Relaxed structures: Pm-3m ZrRu(100) on I-42m Zr3GeO8(001)

5 cells of ZrRu(100) on 2 of Zr3GeO8(001), with [02-1] along [110]; the film is strained by −2.6% and −2.6% in the plane and +1.5% along its normal. The learned potential PET-MAD placed the film on the substrate, for up to three pairs of terminations. DFT then relaxed up to 6 Å on each side of the interface, with the rest of the substrate held and the rest of the film rigid, and the same atoms of each slab alone.

The interface (8 Ge, 64 O, 20 Ru and 44 Zr atoms), relaxed in r2SCAN+rVV10:
136
Lattice="5.0088 5.0088 0 -5.0088 5.0088 0 0 0 48" pbc="T T F"
O 1.163 1.177 7.304
O -1.17 3.853 7.305
O 3.839 3.853 7.305
O 1.163 6.186 7.304
Zr -0.005 2.514 8.263
Zr -2.511 5.018 8.262
Zr 2.498 5.018 8.262
Zr -0.005 7.523 8.263
O -1.504 1.508 9.154
O -3.507 3.511 9.153
O 1.502 3.511 9.153
O -1.504 6.517 9.154
O 1.074 1.077 9.98
O -1.073 3.934 9.98
O 1.074 6.085 9.98
O -1.073 8.943 9.98
Ge 0 0 10.891
Zr -2.505 2.506 10.867
Zr 2.503 2.506 10.867
Ge 0 5.009 10.891
O -1.078 1.078 11.803
O -3.929 3.932 11.803
O 1.079 3.932 11.803
O -1.078 6.087 11.803
O 1.519 1.519 12.546
O -1.519 3.49 12.546
O 3.49 3.49 12.546
O 1.519 6.528 12.546
Zr 0 2.504 13.498
Zr -2.504 5.009 13.498
Zr 2.504 5.009 13.498
Zr 0 7.513 13.498
O -0.985 0.985 14.45
O -4.023 4.023 14.45
O 0.985 4.023 14.45
O -0.985 5.994 14.45
O 1.435 1.435 15.175
O -1.435 3.573 15.175
O 3.573 3.573 15.175
O 1.435 6.444 15.175
Zr 0 0 16.112
Ge -2.504 2.504 16.112
Ge 2.504 2.504 16.112
Zr 0 5.009 16.112
O -1.435 1.435 17.049
O -3.573 3.573 17.049
O 1.435 3.573 17.049
O -1.435 6.444 17.049
O 0.986 0.986 17.773
O -0.986 4.023 17.773
O 4.023 4.023 17.773
O 0.986 5.994 17.773
Zr 0 2.504 18.725
Zr -2.504 5.009 18.725
Zr 2.504 5.009 18.725
Zr 0 7.513 18.725
O -1.519 1.519 19.677
O -3.49 3.49 19.677
O 1.519 3.49 19.677
O -1.519 6.528 19.677
O 1.069 1.069 20.402
O -1.069 3.94 20.402
O 3.94 3.94 20.402
O 1.069 6.078 20.402
Ge 0 0 21.339
Zr -2.504 2.504 21.339
Zr 2.504 2.504 21.339
Ge 0 5.009 21.339
O -1.067 1.068 22.266
O -3.943 3.944 22.273
O 1.067 3.941 22.267
O -1.066 6.074 22.272
O -1.519 3.488 23.003
O -3.485 6.525 23.003
O 1.518 6.527 23.013
O -1.515 8.496 23.012
Zr -2.503 5.007 23.945
Zr 0 2.5 23.95
Zr 2.505 5.008 23.957
Zr -0.002 7.51 23.952
O 1.048 3.963 24.906
O -1.037 6.046 24.91
O 3.988 6.023 24.902
O 1.065 8.947 24.915
O -1.361 3.584 25.648
O -3.617 6.396 25.647
O 1.461 6.399 25.697
O -1.428 8.587 25.694
Ge -2.361 2.425 26.52
Ge 2.391 2.548 26.518
Zr -0.015 5.051 26.546
Zr 0.042 9.942 26.546
O -1.312 1.371 27.495
O 1.341 3.602 27.492
O -3.369 3.423 27.613
O -1.61 6.557 27.611
Zr -2.487 4.989 29.115
Zr -0.47 0.931 29.439
Zr 0.506 4.035 29.437
Zr 1.516 7.037 29.447
Zr -1.475 7.948 29.444
Ru 1.549 1.966 31.061
Ru -1.51 2.998 31.061
Ru 2.524 4.986 31.064
Ru -0.475 6.007 31.058
Ru 0.514 8.975 31.058
Zr -0.476 0.977 32.739
Zr 0.515 3.985 32.739
Zr -2.485 4.986 32.682
Zr 1.526 6.993 32.743
Zr -1.486 7.987 32.742
Ru 1.523 1.978 34.365
Ru -1.483 2.984 34.365
Ru 2.524 4.985 34.368
Ru -0.482 5.987 34.368
Ru 0.522 8.993 34.369
Zr -0.481 0.979 36.065
Zr 0.521 3.984 36.065
Zr -2.484 4.986 36.065
Zr 1.523 6.989 36.065
Zr -1.482 7.991 36.065
Ru 1.521 1.976 37.644
Ru -1.484 2.978 37.644
Ru 2.523 4.981 37.644
Ru -0.482 5.983 37.644
Ru 0.519 8.988 37.644
Zr -0.48 0.972 39.401
Zr 0.521 3.978 39.401
Zr -2.484 4.979 39.401
Zr 1.523 6.983 39.401
Zr -1.482 7.985 39.401
Ru 1.524 1.972 40.718
Ru -1.482 2.974 40.718
Ru 2.525 4.978 40.718
Ru -0.48 5.979 40.718
Ru 0.522 8.985 40.718

The strained slab of Pm-3m ZrRu(100) alone (20 Ru and 20 Zr atoms), relaxed in r2SCAN+rVV10:
40
Lattice="5.0088 5.0088 0 -5.0088 5.0088 0 0 0 25.6" pbc="T T F"
Zr -0.48 0.981 7.189
Zr 0.522 3.986 7.188
Zr -2.483 4.987 7.188
Zr 1.524 6.991 7.188
Zr -1.481 7.992 7.189
Ru 1.523 1.98 8.757
Ru -1.482 2.982 8.757
Ru 2.525 4.986 8.756
Ru -0.481 5.988 8.757
Ru 0.521 8.992 8.757
Zr -0.481 0.978 10.475
Zr 0.521 3.983 10.475
Zr -2.484 4.985 10.475
Zr 1.523 6.989 10.475
Zr -1.482 7.99 10.475
Ru 1.523 1.98 12.096
Ru -1.482 2.982 12.096
Ru 2.525 4.985 12.096
Ru -0.481 5.987 12.096
Ru 0.521 8.992 12.096
Zr -0.481 0.978 13.794
Zr 0.521 3.984 13.794
Zr -2.484 4.985 13.794
Zr 1.523 6.989 13.794
Zr -1.482 7.991 13.794
Ru 1.521 1.975 15.374
Ru -1.484 2.977 15.374
Ru 2.523 4.981 15.374
Ru -0.482 5.982 15.374
Ru 0.519 8.988 15.374
Zr -0.48 0.972 17.131
Zr 0.521 3.977 17.131
Zr -2.484 4.979 17.131
Zr 1.523 6.982 17.131
Zr -1.482 7.984 17.131
Ru 1.524 1.972 18.448
Ru -1.482 2.974 18.448
Ru 2.525 4.977 18.448
Ru -0.48 5.979 18.448
Ru 0.522 8.984 18.448

The interface (8 Ge, 64 O, 20 Ru and 44 Zr atoms), relaxed in r2SCAN+rVV10:
136
Lattice="5.0088 5.0088 0 -5.0088 5.0088 0 0 0 48" pbc="T T F"
O 1.334 1.342 7.325
O -1.346 3.671 7.324
O 3.663 3.671 7.324
O 1.334 6.351 7.325
Ge 2.499 2.505 8.03
Ge 2.499 7.514 8.03
Zr -0.006 5.011 8.26
Zr 5.003 5.011 8.26
O 1.418 3.585 8.992
O -1.429 6.434 8.991
O 3.58 6.434 8.991
O 1.418 8.594 8.992
O 0.961 0.966 9.927
O -0.971 4.044 9.925
O 4.038 4.044 9.925
O 0.961 5.975 9.927
Zr -0.002 2.507 10.816
Zr -2.508 5.012 10.816
Zr 2.501 5.012 10.816
Zr -0.002 7.516 10.816
O -1.531 1.532 11.747
O -3.479 3.48 11.745
O 1.53 3.48 11.745
O -1.531 6.541 11.747
O 1.069 1.069 12.509
O -1.069 3.94 12.509
O 3.94 3.94 12.509
O 1.069 6.078 12.509
Ge 0 0 13.446
Zr -2.504 2.504 13.446
Zr 2.504 2.504 13.446
Ge 0 5.009 13.446
O -1.069 1.069 14.383
O -3.94 3.94 14.383
O 1.069 3.94 14.383
O -1.069 6.078 14.383
O 1.519 1.519 15.108
O -1.519 3.49 15.108
O 3.49 3.49 15.108
O 1.519 6.528 15.108
Zr 0 2.504 16.059
Zr -2.504 5.009 16.059
Zr 2.504 5.009 16.059
Zr 0 7.513 16.059
O -0.985 0.985 17.011
O -4.023 4.023 17.011
O 0.985 4.023 17.011
O -0.985 5.994 17.011
O 1.435 1.435 17.736
O -1.435 3.573 17.736
O 3.573 3.573 17.736
O 1.435 6.444 17.736
Zr 0 0 18.673
Ge -2.504 2.504 18.673
Ge 2.504 2.504 18.673
Zr 0 5.009 18.673
O -1.435 1.435 19.61
O -3.573 3.573 19.61
O 1.435 3.573 19.61
O -1.435 6.444 19.61
O 0.986 0.986 20.335
O -0.986 4.023 20.335
O 4.023 4.023 20.335
O 0.986 5.994 20.335
Zr 0 2.504 21.286
Zr -2.504 5.009 21.286
Zr 2.504 5.009 21.286
Zr 0 7.513 21.286
O 1.514 3.499 22.244
O -1.512 6.527 22.244
O 3.489 6.527 22.24
O 1.51 8.505 22.232
O 1.067 1.086 22.966
O -1.078 3.94 22.958
O 3.929 3.946 22.961
O 1.069 6.076 22.965
Ge -0.002 0.004 23.874
Ge -0.001 5.002 23.876
Zr -2.472 7.538 23.908
Zr 2.466 7.51 23.91
O 1.052 3.947 24.84
O 3.943 6.049 24.843
O -1.025 6.077 24.84
O 1.038 8.951 24.805
O -1.547 3.485 25.53
O 3.435 3.469 25.63
O -3.427 6.526 25.556
O 1.54 6.579 25.616
Zr -0.027 2.431 26.32
Zr -2.348 5.093 26.435
Zr 2.396 4.981 26.528
Zr 0.057 7.633 26.544
O -3.75 4.032 27.416
O -1.021 1.236 27.648
O 0.597 3.938 27.573
O -1.081 6.204 27.608
Zr 0.554 5.527 29.178
Zr -2.179 6.916 29.348
Zr -0.258 2.675 29.365
Zr -3.41 3.6 29.428
Zr 3.65 4.952 29.378
Ru -1.345 4.711 31.023
Ru -0.338 7.722 31.034
Ru 0.681 0.725 31.054
Ru 1.69 3.732 31.063
Ru 2.655 6.729 31.062
Zr -0.332 2.721 32.7
Zr -3.324 3.722 32.712
Zr 3.678 4.72 32.712
Zr 0.663 5.72 32.666
Zr -2.345 6.731 32.687
Ru 0.676 0.724 34.341
Ru 1.672 3.73 34.343
Ru -1.332 4.727 34.335
Ru 2.672 6.729 34.338
Ru -0.331 7.73 34.335
Zr -0.331 2.728 36.03
Zr -3.336 3.729 36.03
Zr 3.676 4.731 36.03
Zr 0.671 5.733 36.03
Zr -2.334 6.735 36.03
Ru 0.669 0.719 37.61
Ru 1.671 3.724 37.61
Ru -1.334 4.726 37.61
Ru 2.673 6.73 37.61
Ru -0.333 7.732 37.61
Zr -0.331 2.721 39.367
Zr -3.336 3.723 39.367
Zr 3.676 4.724 39.367
Zr 0.671 5.726 39.367
Zr -2.334 6.728 39.367
Ru 0.672 0.716 40.684
Ru 1.673 3.721 40.684
Ru -1.332 4.723 40.684
Ru 2.675 6.726 40.684
Ru -0.33 7.728 40.684

The interface (8 Ge, 64 O, 20 Ru and 44 Zr atoms), relaxed in r2SCAN+rVV10:
136
Lattice="5.0088 5.0088 0 -5.0088 5.0088 0 0 0 48" pbc="T T F"
O 1.334 1.342 7.336
O -1.346 3.671 7.335
O 3.663 3.671 7.335
O 1.334 6.351 7.336
Ge 2.499 2.505 8.041
Ge 2.499 7.514 8.041
Zr -0.006 5.011 8.271
Zr 5.003 5.011 8.271
O 1.418 3.585 9.004
O -1.429 6.434 9.002
O 3.58 6.434 9.002
O 1.418 8.594 9.004
O 0.961 0.966 9.938
O -0.971 4.044 9.937
O 4.038 4.044 9.937
O 0.961 5.975 9.938
Zr -0.002 2.507 10.827
Zr -2.508 5.012 10.828
Zr 2.501 5.012 10.828
Zr -0.002 7.516 10.827
O -1.531 1.532 11.758
O -3.479 3.48 11.756
O 1.53 3.48 11.756
O -1.531 6.541 11.758
O 1.069 1.069 12.52
O -1.069 3.94 12.52
O 3.94 3.94 12.52
O 1.069 6.078 12.52
Ge 0 0 13.457
Zr -2.504 2.504 13.457
Zr 2.504 2.504 13.457
Ge 0 5.009 13.457
O -1.069 1.069 14.394
O -3.94 3.94 14.394
O 1.069 3.94 14.394
O -1.069 6.078 14.394
O 1.519 1.519 15.119
O -1.519 3.49 15.119
O 3.49 3.49 15.119
O 1.519 6.528 15.119
Zr 0 2.504 16.07
Zr -2.504 5.009 16.07
Zr 2.504 5.009 16.07
Zr 0 7.513 16.07
O -0.985 0.985 17.022
O -4.023 4.023 17.022
O 0.985 4.023 17.022
O -0.985 5.994 17.022
O 1.435 1.435 17.747
O -1.435 3.573 17.747
O 3.573 3.573 17.747
O 1.435 6.444 17.747
Zr 0 0 18.684
Ge -2.504 2.504 18.684
Ge 2.504 2.504 18.684
Zr 0 5.009 18.684
O -1.435 1.435 19.621
O -3.573 3.573 19.621
O 1.435 3.573 19.621
O -1.435 6.444 19.621
O 0.986 0.986 20.346
O -0.986 4.023 20.346
O 4.023 4.023 20.346
O 0.986 5.994 20.346
Zr 0 2.504 21.298
Zr -2.504 5.009 21.298
Zr 2.504 5.009 21.298
Zr 0 7.513 21.298
O -1.505 1.51 22.233
O 1.529 8.479 22.219
O 1.509 3.48 22.265
O -1.482 6.512 22.281
O -1.087 3.93 22.986
O 3.889 3.95 22.959
O -3.868 6.05 22.981
O 1.106 6.055 23.012
Ge 5.001 5.01 23.822
Ge 0.009 4.984 23.886
Zr 2.506 7.504 23.926
Zr -2.486 7.505 23.976
O -0.947 1.178 24.727
O 0.969 8.854 24.706
O 1.038 3.89 24.84
O -1.013 6.056 24.874
O -1.626 3.413 25.617
O 3.429 3.578 25.658
O 1.507 6.504 25.731
O -3.349 6.54 25.759
Zr -0.144 2.225 26.453
Zr 0.211 7.918 26.478
Zr 2.089 4.804 26.651
Zr -1.971 5.168 26.658
O 0.132 4.162 27.242
O -3.697 4.348 27.306
O 3.76 5.774 27.278
O -0.967 6.71 27.626
Ru -0.279 3.659 29.217
Ru -2.265 7.498 29.198
Ru -3.435 4.528 29.304
Ru 3.648 5.589 29.282
Ru 0.436 6.559 29.251
Zr 0.641 1.582 30.614
Zr -2.38 2.555 30.594
Zr 1.638 4.581 30.631
Zr -1.411 5.533 30.719
Zr -0.389 8.58 30.704
Ru -0.388 3.557 32.38
Ru -3.391 4.567 32.403
Ru 3.627 5.568 32.394
Ru 0.636 6.563 32.394
Ru -2.402 7.576 32.389
Zr 0.611 1.557 33.976
Zr -2.388 2.562 33.968
Zr 1.617 4.567 33.979
Zr -1.387 5.566 34.003
Zr -0.389 8.572 33.995
Ru -0.388 3.564 35.659
Ru -3.393 4.566 35.659
Ru 3.619 5.567 35.659
Ru 0.614 6.569 35.659
Ru -2.392 7.571 35.659
Zr 0.617 1.562 37.306
Zr -2.389 2.564 37.306
Zr 1.618 4.568 37.306
Zr -1.387 5.569 37.306
Zr -0.385 8.575 37.306
Ru -0.388 3.563 39.009
Ru -3.393 4.564 39.009
Ru 3.619 5.566 39.009
Ru 0.614 6.568 39.009
Ru -2.391 7.57 39.009
Zr 0.616 1.567 40.646
Zr -2.389 2.568 40.646
Zr 1.618 4.572 40.646
Zr -1.388 5.574 40.646
Zr -0.386 8.579 40.646

The strained slab of Pm-3m ZrRu(100) alone (20 Ru and 20 Zr atoms), relaxed in r2SCAN+rVV10:
40
Lattice="5.0088 5.0088 0 -5.0088 5.0088 0 0 0 25.6" pbc="T T F"
Ru -0.346 3.528 7.168
Ru -3.346 4.524 7.168
Ru 3.661 5.526 7.168
Ru 0.658 6.53 7.17
Ru -2.344 7.534 7.168
Zr 0.658 1.522 8.484
Zr -2.346 2.522 8.493
Zr 1.659 4.526 8.493
Zr -1.347 5.53 8.494
Zr -0.342 8.536 8.493
Ru -0.345 3.526 10.261
Ru -3.349 4.528 10.261
Ru 3.663 5.529 10.261
Ru 0.657 6.531 10.264
Ru -2.348 7.534 10.261
Zr 0.658 1.524 11.826
Zr -2.347 2.526 11.828
Zr 1.66 4.529 11.828
Zr -1.346 5.532 11.829
Zr -0.343 8.537 11.828
Ru -0.344 3.528 13.514
Ru -3.35 4.529 13.514
Ru 3.663 5.531 13.514
Ru 0.657 6.533 13.514
Ru -2.348 7.535 13.514
Zr 0.66 1.526 15.161
Zr -2.345 2.528 15.161
Zr 1.662 4.531 15.161
Zr -1.344 5.533 15.161
Zr -0.342 8.538 15.161
Ru -0.344 3.526 16.865
Ru -3.349 4.528 16.865
Ru 3.663 5.53 16.865
Ru 0.658 6.531 16.865
Ru -2.348 7.533 16.865
Zr 0.659 1.53 18.501
Zr -2.346 2.532 18.501
Zr 1.661 4.535 18.501
Zr -1.344 5.537 18.501
Zr -0.342 8.543 18.501
